Relaxed structures: amorphous SiO2/HfO2 with an oxide layer of 50% Ca and 50% Li

Each slab has the added oxide between SiO2 below and HfO2 above. Learned potentials melted, quenched and relaxed it. DFT then relaxed only its middle, for up to 12 steps.

A slab (Ca4Hf24Li4O102Si24), relaxed in r2SCAN:
158
Lattice="10.5 0 0 0 10.5 0 0 0 28" pbc="T T F"
O 0.076 7.246 5.148
O 2.615 6.814 5.324
O 3.907 4.44 5.729
O 7.717 6.801 5.677
O 5.443 2.107 5.815
O 1.752 9.341 5.79
O 6.523 4.466 5.865
Si 1.427 7.761 5.899
O 3.986 0.092 5.974
O 5.176 6.732 5.966
Si 9.23 7.217 6.077
Si 3.738 6.014 6.156
O 6.92 10.473 6.16
Si 5.208 3.607 6.292
O 9.103 8.836 6.263
Si 6.545 5.991 6.433
Si 5.449 0.635 6.494
Si 2.524 10.424 6.721
O 1.488 1.186 6.947
Si 8.323 10.082 6.931
O 9.348 0.839 7.133
O 9.539 5.99 7.121
O 10.342 3.313 7.162
O 1.266 7.563 7.516
Si 0.108 1.765 7.642
O 3.376 6.123 7.741
O 5.057 3.62 7.908
Si 10.142 4.735 7.942
O 5.37 0.556 8.113
O 6.45 5.825 8.084
O 2.964 9.984 8.24
O 7.96 9.428 8.357
Si 2.001 6.512 8.512
O 1.083 5.178 8.552
Si 5.653 4.68 8.971
Si 4.172 0.146 9.119
O 0.384 1.932 9.213
O 9.345 4.278 9.272
O 5.125 9.339 9.66
Si 6.835 9.702 9.744
O 6.547 3.558 9.858
O 2.257 7.252 9.873
Li 1.282 8.9 9.964
Si 10 2.993 10.083
O 4.935 5.591 10.112
Li 4.09 7.525 10.132
O 6.703 0.789 10.245
O 3.593 1.078 10.255
O 8.758 2.11 10.487
Si 7.169 2.286 10.676
O 7.261 8.726 10.913
O 0.394 3.54 11.284
O 0.061 8.403 11.293
O 1.775 10.263 11.623
Li 1.766 6.834 11.684
Ca 8.651 7.163 11.66
Si 3.175 0.623 11.82
Si 4.879 5.683 11.82
O 3.812 6.861 12.129
O 4.324 4.201 12.166
O 7.112 2.617 12.277
O 8.703 4.829 12.312
O 2.781 2.036 12.534
O 6.267 6.165 12.489
Si 0.724 9.292 12.463
O 4.298 10.277 12.487
Si 10.299 4.327 12.586
Ca 5.519 8.543 12.716
O 0.759 5.501 12.952
Si 3.737 3.154 13.249
Si 8.038 3.561 13.217
O 9.639 3.077 13.517
O 10.266 10.157 13.47
O 1.36 8.267 13.571
Li 0.316 1.516 13.661
O 8.826 7.501 13.807
O 4.955 2.439 13.997
O 2.83 3.978 14.318
Ca 2.252 6.338 14.45
O 7.267 3.913 14.573
Ca 7.151 6.367 14.763
Hf 10.076 8.518 14.868
O 5.831 8.257 14.959
O 1.163 1.973 15.36
Hf 5.868 2.66 15.716
O 0.476 7.024 15.888
O 8.388 8.711 16.143
Hf 2.525 3.368 16.227
O 6.643 0.813 16.327
Si 0.227 1.2 16.41
O 4.784 4.2 16.436
O 0.443 10.037 16.409
O 9.156 1.453 16.465
O 4.024 1.801 16.466
Hf 6.197 9.367 16.488
O 2.625 5.502 16.595
O 0.731 4.117 17.139
O 8.038 6.293 17.197
O 7.121 3.205 17.392
Si 8.37 7.878 17.57
O 4.488 9.773 17.561
Hf 0.896 6.295 17.705
O 4.56 7.076 17.752
O 0.875 1.494 17.902
Hf 7.945 1.421 18.123
Hf 4.148 5.151 18.078
O 9.86 8.021 18.229
O 1.919 8.115 18.228
O 7.054 8.61 18.174
Hf 4.096 1.264 18.369
O 3.03 3.145 18.374
Hf 0.62 9.757 18.427
Hf 7.886 4.689 18.457
Hf 3.773 8.416 18.817
O 9.14 2.963 18.857
Hf 0.59 3.323 18.91
O 9.394 0.167 19.014
O 6.005 0.929 18.966
O 6.02 5.168 19.038
O 9.862 5.348 18.974
O 2.577 0.006 19.074
O 2.358 5.574 19.084
O 0.752 7.017 20.64
O 4.235 7.018 20.641
O 7.745 7.012 20.638
O 0.749 1.77 20.659
O 4.239 1.77 20.658
O 7.745 1.765 20.656
O 7.747 4.483 20.842
O 0.75 9.742 20.842
O 4.245 9.742 20.842
O 7.747 9.738 20.835
O 0.747 4.488 20.852
O 4.247 4.489 20.852
Hf 2.497 0.361 21.139
Hf 5.997 0.355 21.134
Hf 9.498 0.355 21.135
Hf 2.497 5.605 21.13
Hf 5.998 5.599 21.126
Hf 9.497 5.599 21.125
Hf 0.747 3.018 22.246
Hf 4.247 3.019 22.245
Hf 7.747 3.016 22.242
Hf 0.749 8.265 22.226
Hf 4.245 8.267 22.227
Hf 7.747 8.264 22.221
O 2.496 1.723 22.621
O 5.997 1.72 22.612
O 9.497 1.718 22.614
O 2.495 6.973 22.605
O 5.995 6.971 22.592
O 9.498 6.968 22.593
O 2.497 4.167 22.665
O 6 4.165 22.664
O 9.493 4.163 22.663
O 2.497 9.415 22.658
O 5.999 9.411 22.653
O 9.496 9.408 22.651

A slab (Ca4Hf24Li4O102Si24), relaxed in r2SCAN:
158
Lattice="10.5 0 0 0 10.5 0 0 0 28" pbc="T T F"
O 1.272 0.677 5.341
O 3.287 2.171 5.308
O 3.533 9.895 5.252
O 3.229 7.18 5.601
O 9.991 2.781 5.695
O 2.45 4.68 5.819
Si 2.821 0.724 5.855
O 9.232 0.253 6.044
O 5.011 3.895 5.996
Si 0.002 1.269 6.102
O 7.404 2.807 6.151
Si 3.462 3.5 6.215
Si 3.416 8.642 6.283
Si 2.376 6.126 6.513
Si 8.826 3.444 6.623
O 8.62 5.064 6.722
O 0.836 6.633 6.675
Si 6.089 3.212 6.999
O 1.993 8.897 7.078
O 4.726 8.61 7.216
O 7.237 9.408 7.17
Si 8.752 9.887 7.344
O 6.768 6.92 7.415
O 3.221 0.674 7.461
O 9.786 8.64 7.516
Si 0.744 7.982 7.605
O 0.48 1.343 7.662
O 5.498 1.942 7.821
O 3.233 3.182 7.814
Si 7.53 5.58 7.838
Si 6.188 8.374 7.833
O 3.021 6.167 8.028
O 6.457 4.384 8.05
O 9.069 2.975 8.165
Si 3.953 1.817 8.363
O 8.807 0.345 8.663
Si 9.789 1.639 8.722
O 1.082 7.589 9.146
O 8.247 5.796 9.214
Si 2.419 6.722 9.443
O 5.971 8.549 9.445
Li 5.286 4.416 9.478
O 3.997 1.941 9.958
O 3.502 7.713 10.135
O 10.355 1.702 10.214
O 2.026 5.48 10.393
O 5.582 6.144 10.373
Li 9.108 4.974 10.458
Si 5.116 7.739 10.566
O 6.282 3.881 11.101
Si 4.324 1.466 11.524
O 5.975 1.349 11.655
Si 9.7 1.389 11.67
O 8.424 2.413 11.688
Si 5.897 5.346 11.739
O 3.515 0.197 11.835
Si 1.22 5.332 11.816
O 10.214 4.942 11.879
Si 6.874 2.623 12.004
O 9.194 10.402 12.039
O 5.152 8.04 12.11
Ca 2.928 8.781 12.396
O 4.072 2.696 12.587
O 4.51 5.263 12.58
O 1.577 6.727 12.623
O 0.366 1.897 12.714
O 2.016 4.208 12.707
O 7.077 5.719 12.787
Si 3.541 4.075 13.207
O 1.113 9.865 13.293
O 6.808 3.204 13.548
Hf 9.549 9.427 13.792
Si 0.926 0.839 13.896
Si 7.334 4.686 14.052
Si 1.444 6.965 14.265
Ca 0.263 3.668 14.389
O 0.048 7.752 14.45
O 2.796 7.802 14.553
O 9.954 0.626 14.659
O 8.787 4.748 14.691
O 2.007 1.61 14.761
O 3.652 4.404 14.76
Ca 4.866 6.768 14.766
O 8.07 8.537 14.854
Li 9.15 6.666 14.955
O 1.307 5.638 15.2
O 6.402 5.149 15.292
Li 5.154 3.364 15.44
O 1.155 3.188 16.608
Hf 2.533 4.732 16.75
O 3.626 6.46 16.738
O 1.17 10.28 16.717
O 3.806 10.47 16.698
O 6.491 2.925 16.75
O 3.776 3.074 16.839
O 8.815 6.566 16.811
Hf 7.796 8.513 16.84
Ca 2.552 8.565 16.753
Hf 2.325 1.394 16.882
O 8.978 3.064 16.89
O 8.98 10.25 16.934
Hf 7.746 4.704 16.979
O 6.113 7.436 17.027
O 6.516 10.097 17.134
Hf 7.677 1.337 17.391
O 0.949 5.149 18.119
O 0.829 8.235 18.24
Hf 10.408 3.222 18.311
O 6.2 4.954 18.276
Hf 4.861 6.576 18.313
Hf 10.434 10.152 18.29
Hf 4.897 10.328 18.325
Hf 5.077 3.144 18.369
Hf 10.131 6.683 18.406
O 0.98 1.49 18.516
O 3.992 8.455 18.748
O 3.659 1.446 18.806
O 6.216 1.457 18.779
O 3.656 4.837 18.758
O 8.921 4.848 18.797
O 8.775 8.37 18.781
O 8.981 1.445 18.886
O 4.848 3.165 20.462
O 10.101 3.16 20.478
O 4.849 6.667 20.458
O 10.1 6.662 20.479
O 4.847 10.168 20.461
O 10.099 10.158 20.476
O 2.323 3.165 20.66
O 7.574 3.168 20.667
O 2.32 6.665 20.655
O 7.576 6.67 20.667
O 2.32 10.162 20.657
O 7.572 10.171 20.668
Hf 3.44 1.415 20.943
Hf 3.439 4.917 20.942
Hf 3.439 8.415 20.94
Hf 8.691 1.418 20.962
Hf 8.691 4.918 20.963
Hf 8.691 8.421 20.961
Hf 6.101 3.169 22.05
Hf 6.101 6.67 22.047
Hf 0.86 3.162 22.057
Hf 0.859 6.663 22.057
Hf 0.858 10.161 22.055
Hf 6.099 10.17 22.05
O 4.809 1.422 22.418
O 10.068 1.412 22.431
O 4.808 4.922 22.417
O 10.063 4.91 22.436
O 4.808 8.419 22.414
O 10.063 8.418 22.434
O 2.01 1.411 22.475
O 7.251 1.421 22.485
O 2.006 4.916 22.475
O 7.248 4.92 22.48
O 2.007 8.41 22.475
O 7.248 8.421 22.481

A slab (Ca4Hf24Li4O102Si24), relaxed in r2SCAN:
158
Lattice="10.5 0 0 0 10.5 0 0 0 28" pbc="T T F"
O 6.418 1.572 5.293
O 6.151 4.342 5.319
O 4.098 6.416 5.294
O 1.29 6.825 5.338
O 9.166 7.465 5.438
O 8.534 3.008 5.465
O 7.341 9.453 5.599
O 0.769 2.7 5.864
Si 6.956 3.012 5.862
O 10.021 4.987 5.927
Si 5.498 5.743 5.926
O 6.619 6.899 5.87
O 4.811 10.078 5.858
Si 2.75 7.057 6.033
Si 6.309 0.128 6.052
Si 10.364 6.546 6.068
Si 7.791 7.989 6.152
O 2.642 0.963 6.323
Si 9.867 3.431 6.273
O 2.774 8.665 6.264
Si 3.431 10.082 6.686
Si 2.055 2.389 6.821
O 3.116 3.634 6.841
O 5.06 5.32 7.432
O 2.64 6.227 7.426
O 6.863 2.955 7.495
O 6.517 0.387 7.637
O 10.346 6.828 7.679
O 9.66 3.035 7.848
Si 3.524 4.917 7.785
O 8.091 8.083 7.76
O 3.594 10.123 8.293
O 1.585 2.335 8.379
Si 6.589 1.735 8.522
Si 9.029 7.041 8.599
O 8.13 5.674 8.773
O 5.075 1.665 9.127
Si 0.174 2.736 9.127
O 3.496 4.609 9.365
Si 4.342 0.244 9.557
O 7.551 1.499 9.817
O 0.121 4.164 9.965
O 9.424 7.741 9.98
O 5.222 9.449 10.002
O 10.384 1.521 10.07
Ca 9.506 10.155 10.05
Si 7.287 5.668 10.185
O 6.011 4.693 10.26
O 6.791 7.218 10.415
Si 4.42 4.671 10.701
O 3.436 0.781 10.789
Si 6.217 8.645 10.993
O 7.4 9.777 11.17
Si 10.057 4.797 11.341
O 8.424 5.178 11.283
Si 7.285 0.957 11.403
O 4.061 6.028 11.518
Si 10.064 7.707 11.543
O 0.44 9.036 11.48
O 4.131 3.338 11.582
O 0.323 6.241 11.606
O 5.792 1.32 11.847
Si 4.222 1.736 11.895
O 5.446 8.223 12.342
O 8.433 1.345 12.379
O 10.343 3.846 12.592
O 8.902 7.787 12.644
Si 4.72 6.817 12.847
Ca 1.103 0.05 12.987
Li 7.563 6.197 13.074
Li 1.824 6.275 13.205
O 3.587 1.31 13.271
O 5.723 5.801 13.528
O 2.167 4.526 13.828
O 3.482 7.261 13.792
Si 0.867 3.628 13.874
O 1.152 2.028 14.027
Li 4.089 4.466 14.102
O 0.851 7.553 14.384
Ca 8.962 1.763 14.516
O 9.84 10.063 14.538
O 8.582 6.176 14.602
Hf 9.516 8.11 14.667
O 2.272 10.123 14.926
O 10.37 3.81 15.149
Hf 2.994 1.618 15.194
O 4.466 3.004 15.289
O 7.522 3.633 15.268
Hf 2.513 8.253 15.327
Si 8.176 5.086 15.663
Hf 5.929 3.392 16.567
O 6.919 5.634 16.603
O 9.184 8.357 16.648
O 3.94 0.786 16.727
O 4.035 8.243 16.73
O 9.445 1.75 16.875
O 1.776 2.167 16.908
O 9.209 4.961 16.929
Ca 0.126 10.212 16.908
O 6.625 1.498 17.06
Hf 0.151 3.461 17.127
O 4.563 5.076 17.064
O 1.531 8.234 17.082
Li 5.524 10.347 17.193
Hf 5.515 6.985 17.399
O 6.557 8.723 17.366
O 1.457 4.793 17.817
Hf 3.028 1.311 18.407
Hf 8.12 1.726 18.378
O 6.925 3.538 18.433
Hf 8.22 8.411 18.408
Hf 3.206 4.939 18.505
Hf 2.864 8.717 18.479
Hf 8.062 5.21 18.612
O 1.669 10.371 18.6
O 8.942 10.3 18.823
O 3.942 3.141 18.935
O 6.761 6.73 18.936
O 3.962 6.857 18.936
O 9.49 3.32 18.951
O 9.358 6.781 19.034
O 4.236 10.197 18.994
O 2.924 1.521 20.629
O 8.174 1.521 20.632
O 2.924 5.024 20.629
O 8.174 5.022 20.631
O 2.925 8.521 20.629
O 8.175 8.52 20.631
O 0.202 1.519 20.831
O 5.453 1.521 20.827
O 0.202 5.018 20.83
O 5.453 5.02 20.826
O 0.203 8.519 20.828
O 5.452 8.521 20.826
Hf 4.341 3.271 21.112
Hf 9.59 3.268 21.117
Hf 4.34 6.771 21.111
Hf 9.59 6.768 21.117
Hf 4.342 10.272 21.113
Hf 9.591 10.267 21.116
Hf 1.678 1.518 22.216
Hf 6.927 1.519 22.217
Hf 1.678 5.017 22.216
Hf 6.927 5.02 22.217
Hf 1.679 8.517 22.215
Hf 6.926 8.52 22.216
O 0.532 3.268 22.644
O 2.973 3.27 22.584
O 5.782 3.271 22.64
O 8.223 3.271 22.59
O 0.534 6.768 22.641
O 2.974 6.771 22.587
O 5.782 6.771 22.638
O 8.223 6.771 22.591
O 0.533 10.267 22.642
O 2.975 10.27 22.586
O 5.782 10.271 22.638
O 8.223 10.269 22.589

A slab (Ca4Hf24Li4O102Si24), relaxed in r2SCAN:
158
Lattice="10.5 0 0 0 10.5 0 0 0 28" pbc="T T F"
O 5.259 4.156 5.45
O 2.559 4.74 5.38
O 4.433 6.752 5.394
O 10.474 4.151 5.717
Si 4.066 5.213 5.828
O 2.59 8.597 5.826
O 5.955 1.586 5.934
O 5.133 9.379 5.89
O 7.864 3.404 6.127
O 10.284 9.016 6.105
Si 4.122 8.143 6.233
Si 6.244 3.152 6.314
Si 1.242 4.993 6.332
O 0.971 6.608 6.363
O 7.634 10.082 6.391
Si 6.064 0.06 6.548
Si 1.165 8.214 6.534
Si 9.262 3.897 6.792
Si 8.955 9.348 7.03
O 3.843 5.244 7.427
O 9.126 5.378 7.434
O 8.441 7.936 7.604
O 4.256 7.725 7.831
O 5.896 3.523 7.86
O 1.379 4.453 7.883
O 5.434 0.229 8.048
O 9.848 2.943 8.006
O 1.408 8.662 8.067
O 6.817 6.023 8.207
O 9.446 10.3 8.244
Si 8.358 6.497 8.284
Si 3.867 6.323 8.621
Si 6.134 4.733 8.921
Si 0.545 3.571 8.981
Si 5.923 0.112 9.605
O 4.836 5.46 9.615
O 2.694 6.854 9.589
Si 1.615 8.094 9.576
Si 8.856 0.206 9.701
O 7.394 9.953 9.784
O 8.501 1.776 9.909
O 1.287 2.475 9.875
O 8.62 6.527 9.859
O 0.016 4.693 10.007
O 7.019 4.023 10.106
O 5.94 1.629 10.252
O 0.402 7.328 10.315
O 1.822 9.415 10.448
O 4.838 9.87 10.544
Si 9.963 6.068 10.604
Si 7.281 2.522 10.725
O 9.845 10.239 10.872
Li 4.155 1.27 11.142
Si 1.402 2.475 11.521
Si 0.795 9.958 11.62
O 2.812 3.198 11.85
O 6.018 7.747 11.83
O 1.475 0.934 11.971
Si 5.003 8.948 11.971
O 0.158 3.203 12.241
O 9.582 5.807 12.15
O 7.562 2.455 12.293
O 3.548 8.57 12.479
Ca 3.435 6.319 12.827
O 4.638 1.833 12.851
O 0.649 9.086 12.908
Ca 7.839 7.594 13.035
O 5.662 10.062 13.038
Li 7.389 0.576 13.097
O 4.803 4.484 13.079
Si 10.385 4.649 13.106
Si 3.837 3.232 13.161
O 1.305 5.257 13.456
Li 9.432 2.282 13.561
O 8.31 9.648 13.826
Si 5.1 0.75 14.004
Ca 6.941 4.138 14.01
O 9.303 4.122 14.143
Ca 2.322 9.117 14.347
O 3.092 3.067 14.573
O 7.008 6.378 14.708
O 6.378 1.356 14.784
O 3.798 0.423 14.886
O 3.217 7.062 14.851
Li 1.828 4.487 15.075
O 10.103 0.651 15.174
Si 8.989 9.946 15.214
O 9.344 8.567 16.081
Hf 3.334 1.966 16.331
O 8 0.032 16.435
O 1.414 3.035 16.413
O 5.191 2.998 16.423
O 1.539 8.236 16.544
O 5.131 8.162 16.537
O 4.978 5.607 16.616
O 1.529 5.678 16.621
Hf 6.67 6.717 16.594
O 8.549 2.702 16.662
Hf 3.366 7.015 16.733
O 8.666 5.801 16.768
Hf 6.688 1.661 16.929
Hf 10.445 1.786 16.9
Hf 10.396 6.901 16.979
O 1.881 0.612 17.061
O 4.797 0.633 17.326
Hf 8.54 4.245 18.127
Hf 1.594 4.305 18.133
Hf 5.047 4.253 18.109
O 7.08 8.24 18.075
Hf 5.278 9.403 18.112
Hf 1.48 9.475 18.108
Hf 8.592 9.489 18.145
O 3.294 3.082 18.166
O 3.357 8.737 18.337
O 6.778 3.096 18.412
O 10.345 3.179 18.426
O 10.231 0.398 18.454
O 6.783 5.594 18.512
O 10.282 8.298 18.469
O 6.947 0.328 18.63
O 3.3 5.68 18.588
O 10.403 5.677 18.628
O 1.59 4.528 20.242
O 5.092 4.528 20.243
O 8.593 4.528 20.241
O 1.592 9.777 20.244
O 5.09 9.777 20.244
O 8.593 9.777 20.244
O 1.592 1.802 20.436
O 5.092 1.803 20.438
O 8.589 1.803 20.436
O 1.591 7.054 20.434
O 5.091 7.054 20.437
O 8.591 7.054 20.436
Hf 3.341 0.688 20.727
Hf 6.84 0.689 20.727
Hf 10.34 0.688 20.726
Hf 3.341 5.939 20.725
Hf 6.841 5.939 20.725
Hf 10.34 5.938 20.724
Hf 1.592 3.274 21.825
Hf 5.092 3.275 21.826
Hf 8.591 3.275 21.825
Hf 1.591 8.524 21.826
Hf 5.092 8.524 21.827
Hf 8.592 8.524 21.827
O 10.34 2.127 22.248
O 3.34 4.568 22.199
O 6.843 4.568 22.198
O 10.34 4.569 22.199
O 3.341 9.818 22.202
O 6.841 9.817 22.201
O 10.342 9.819 22.201
O 3.341 2.127 22.252
O 6.841 2.126 22.254
O 3.34 7.376 22.251
O 6.842 7.376 22.253
O 10.342 7.376 22.25

A slab (Ca4Hf24Li4O102Si24), relaxed in r2SCAN:
158
Lattice="10.5 0 0 0 10.5 0 0 0 28" pbc="T T F"
O 8.712 0.802 5.309
O 0.924 1.578 5.423
O 3.571 0.845 5.476
O 3.072 6.178 5.465
O 9.361 3.34 5.551
O 2.744 3.464 5.565
O 6.132 10.405 5.707
O 8.337 8.736 5.75
Si 9.87 1.815 5.888
O 0.664 5.128 5.872
O 4.128 8.732 5.935
Si 2.43 1.911 5.993
O 8.807 6.131 5.96
Si 2.249 4.91 6.113
Si 7.721 10.218 6.052
Si 4.583 10.281 6.234
Si 9.651 4.77 6.295
Si 3.612 7.319 6.521
Si 8.448 7.494 6.791
O 4.711 6.505 7.399
O 9.931 1.533 7.492
O 7.008 7.413 7.484
O 2.352 7.602 7.53
O 2.51 1.845 7.62
O 2.392 4.998 7.738
O 7.852 10.403 7.665
O 4.439 0.126 7.837
O 9.295 4.494 7.867
O 9.434 7.773 8.069
O 7.606 2.42 8.161
O 6.715 4.896 8.249
Si 8.604 1.15 8.346
Si 6.062 6.389 8.259
Si 3.667 1.329 8.638
Si 7.96 3.932 8.62
Si 2.115 6.365 8.569
O 4.771 2.489 9.014
O 0.715 6.45 9.336
Li 3.589 4.021 9.543
Si 10.258 7.795 9.495
O 3.278 6.137 9.714
O 5.798 7.081 9.682
O 0.919 9.005 9.688
O 2.766 0.557 9.791
O 8.824 0.831 9.911
O 3.617 8.609 10.104
O 8.254 4.136 10.176
Si 2.323 9.585 10.287
Si 4.322 7.191 10.387
O 9.405 7.658 10.843
Li 5.21 2.382 10.858
O 3.043 3.893 11.413
Si 8.413 0.865 11.501
O 5.955 4.069 11.615
Si 7.592 3.932 11.67
Li 10.024 5.853 11.691
O 4.788 6.723 11.82
O 7.188 10.27 11.787
O 7.85 2.329 11.913
O 2.201 9.695 11.929
O 4.637 0.545 12.043
Ca 7.226 7.434 12.123
O 9.715 0.496 12.365
Si 2.19 3.269 12.642
O 8.359 5.033 12.563
Si 3.169 0.25 12.747
O 2.28 1.613 12.81
Hf 4.48 4.986 12.825
O 0.602 3.433 12.887
Si 5.942 10.37 12.904
Ca 10.37 8.791 13.037
O 0.741 6.477 13.123
O 5.527 8.882 13.382
O 3.165 3.78 13.855
O 3.498 6.615 13.913
O 8.414 7.882 13.892
O 6.351 0.9 14.041
Hf 0.023 1.627 14.003
O 5.815 4.854 14.195
Si 1.899 6.674 14.211
O 3.489 10.35 14.254
Ca 9.771 4.95 14.539
O 0.604 10.363 14.619
O 8.854 1.946 14.796
O 1.863 8.189 14.813
Hf 4.103 8.546 15.128
Ca 3.467 2.085 15.4
O 1.561 5.677 15.47
O 0.964 2.734 15.568
Hf 7.099 1.571 15.797
Si 6.026 4.639 15.794
Hf 7.936 7.748 15.8
O 7.164 3.53 16.044
O 5.824 8.484 16.097
O 6.444 6.088 16.34
O 9.193 6.291 16.267
Hf 1.009 9.377 16.348
O 4.668 3.973 16.419
O 5.191 1.013 16.479
O 9.517 8.887 16.477
O 3.682 6.917 16.723
O 3.073 9.704 16.765
Si 2.236 6.143 16.908
O 0.606 0.646 17.212
O 7.876 0.6 17.294
Hf 1.014 2.735 17.518
O 1.281 7.356 17.489
O 2.852 2.083 17.749
O 2.289 4.722 17.753
Hf 5.668 7.314 17.917
O 7.613 7.664 18.009
Hf 4.278 0.367 18.084
Hf 9.628 7.141 18.201
Hf 9.438 0.294 18.371
Hf 4.13 3.804 18.371
O 10.147 2.142 18.841
O 5.1 5.535 18.791
O 5.048 9.098 18.759
O 5.11 2.119 18.866
O 10.331 5.523 18.878
O 10.352 9.038 18.872
Li 2.287 7.603 19.211
O 3.766 0.321 20.482
O 9.019 0.315 20.481
O 3.767 3.808 20.473
O 9.022 3.827 20.473
O 3.773 7.298 20.479
O 9.025 7.326 20.471
O 1.045 0.317 20.687
O 6.291 0.319 20.677
O 1.044 3.82 20.675
O 6.296 3.817 20.661
O 1.052 7.32 20.672
O 6.298 7.314 20.662
Hf 5.175 2.069 20.963
Hf 10.432 2.07 20.965
Hf 5.176 5.564 20.957
Hf 10.432 5.572 20.958
Hf 5.183 9.063 20.96
Hf 10.432 9.067 20.97
Hf 2.517 0.315 22.071
Hf 7.763 0.319 22.061
Hf 2.516 3.816 22.062
Hf 7.76 3.822 22.053
Hf 2.515 7.311 22.064
Hf 7.766 7.317 22.053
O 3.806 2.068 22.439
O 9.052 2.076 22.427
O 3.805 5.555 22.433
O 9.052 5.576 22.424
O 3.807 9.059 22.427
O 9.055 9.068 22.437
O 1.365 2.07 22.495
O 6.613 2.075 22.486
O 1.362 5.57 22.491
O 6.611 5.568 22.483
O 1.367 9.062 22.501
O 6.616 9.065 22.485

A slab (Ca4Hf24Li4O102Si24), relaxed in r2SCAN:
158
Lattice="10.5 0 0 0 10.5 0 0 0 28" pbc="T T F"
O 4.519 5.859 5.1
O 6.736 7.377 5.239
O 4.384 8.617 5.201
O 4.951 3.143 5.434
O 5.227 0.574 5.636
O 8.844 5.83 5.577
Si 5.155 7.275 5.622
O 8.979 3.137 5.776
O 2.621 10.382 5.888
O 0.638 4.596 6.033
Si 4.517 4.554 6.091
Si 4.161 9.939 6.108
Si 8.043 7.101 6.173
O 9.036 8.365 6.235
O 8.569 0.456 6.282
O 1.422 2.11 6.343
Si 9.541 4.578 6.292
Si 5.426 1.963 6.451
Si 8.461 1.982 6.798
O 3.075 4.313 6.784
Si 1.598 0.597 6.924
Si 1.624 3.633 6.898
O 6.899 2.22 7.017
Si 9.264 9.726 7.072
O 0.322 10.137 7.117
O 5.689 4.797 7.197
O 5.017 7.252 7.249
O 7.51 6.721 7.671
O 4.37 9.854 7.747
O 4.508 1.939 7.805
O 9.303 4.631 7.926
Si 6.006 6.187 7.97
O 9.339 2.092 8.179
O 2.257 0.732 8.402
O 1.1 3.578 8.451
O 8.564 9.489 8.539
Si 3.866 0.668 8.589
Si 10.008 3.449 8.811
Li 6.598 2.043 9.26
O 5.75 6.021 9.521
O 4.233 0.641 10.142
O 7.212 0.632 10.111
Si 8.353 10.001 10.074
O 9.761 3.566 10.39
O 9.823 0.007 10.605
O 7.853 8.755 10.935
O 3.774 5.145 10.967
Si 5.047 6.234 11.008
O 1.832 0.438 11.187
O 4.52 7.729 11.204
Ca 5.768 9.659 11.352
Si 3.316 0.973 11.521
O 3.419 2.583 11.595
Si 0.333 0.383 11.778
O 1.376 4.189 11.824
Si 10.448 3.429 11.873
Si 3.007 4.118 11.927
O 6.157 5.811 12.104
O 0.028 1.884 12.305
Ca 7.785 7.383 12.577
O 3.98 0.1 12.66
Li 3.671 8.339 12.767
O 9.47 4.085 12.995
O 0.241 9.868 13.04
O 3.483 4.523 13.436
O 6.262 8.931 13.374
O 2.251 8.448 14.117
O 10.131 7.624 14.245
Si 0.707 8.859 14.241
Ca 6.002 5.204 14.265
O 2.757 2.231 14.616
Si 9.424 3.887 14.619
O 7.919 6.358 14.629
Ca 3.187 0.144 14.858
Si 3.18 3.725 14.853
O 5.061 7.157 14.864
Si 5.931 8.534 14.884
O 7.904 3.651 15.185
Li 3.191 7.125 15.229
O 10.362 2.775 15.299
O 10.112 5.208 15.304
Si 9.338 6.627 15.271
O 4.628 3.934 15.632
O 7.41 8.755 15.641
O 0.502 9.62 15.67
Li 10.123 0.954 15.827
O 2.13 4.578 15.753
O 4.948 9.542 15.801
O 9.47 7.083 16.898
Hf 0.941 3.477 16.971
O 8.728 1.4 17.126
Hf 7.84 3.104 17.145
O 2.739 10.234 17.233
O 0.731 1.395 17.343
O 6.013 2.093 17.267
O 2.679 7.724 17.336
O 5.972 7.471 17.439
O 2.8 2.779 17.542
Hf 7.855 8.543 17.492
Hf 4.638 3.558 17.608
Hf 1.027 9.145 17.614
Hf 4.456 9.032 17.717
O 9.403 4.239 17.887
O 6.543 4.568 17.982
O 9.489 9.582 18.103
O 1.161 5.154 18.329
O 6.55 9.805 18.279
O 4.149 5.222 18.632
Hf 9.809 6.029 18.748
Hf 9.828 1.038 18.822
Hf 2.51 1.17 18.818
Hf 5.976 6.233 18.905
Hf 2.589 6.441 18.881
Hf 6.069 1.067 19.004
O 4.29 10.484 19.094
O 7.965 7.087 19.164
O 0.768 7.522 19.227
O 1.076 10.268 19.266
O 7.885 2.119 19.387
O 4.492 2.446 19.413
O 4.355 7.644 19.402
O 0.845 2.423 19.481
O 2.644 1.131 21.039
O 6.136 1.129 21.04
O 9.63 1.129 21.041
O 2.64 6.387 21.014
O 6.133 6.382 21.018
O 9.632 6.384 21.015
O 2.64 3.657 21.224
O 6.136 3.655 21.235
O 9.636 3.654 21.23
O 2.642 8.914 21.212
O 6.145 8.912 21.215
O 9.64 8.912 21.213
Hf 0.888 2.543 21.522
Hf 4.387 2.539 21.526
Hf 7.885 2.541 21.528
Hf 0.891 7.797 21.493
Hf 4.392 7.795 21.494
Hf 7.89 7.794 21.497
Hf 2.639 5.135 22.603
Hf 6.136 5.135 22.61
Hf 9.637 5.135 22.605
Hf 2.643 10.373 22.617
Hf 6.143 10.373 22.619
Hf 9.641 10.373 22.618
O 0.89 1.168 22.992
O 4.389 1.167 23.001
O 7.885 1.169 23.002
O 0.89 3.988 23.039
O 4.384 3.985 23.047
O 7.888 3.988 23.045
O 0.887 6.427 22.964
O 4.385 6.427 22.972
O 7.885 6.428 22.973
O 0.892 9.225 23.031
O 4.394 9.223 23.031
O 7.894 9.224 23.036
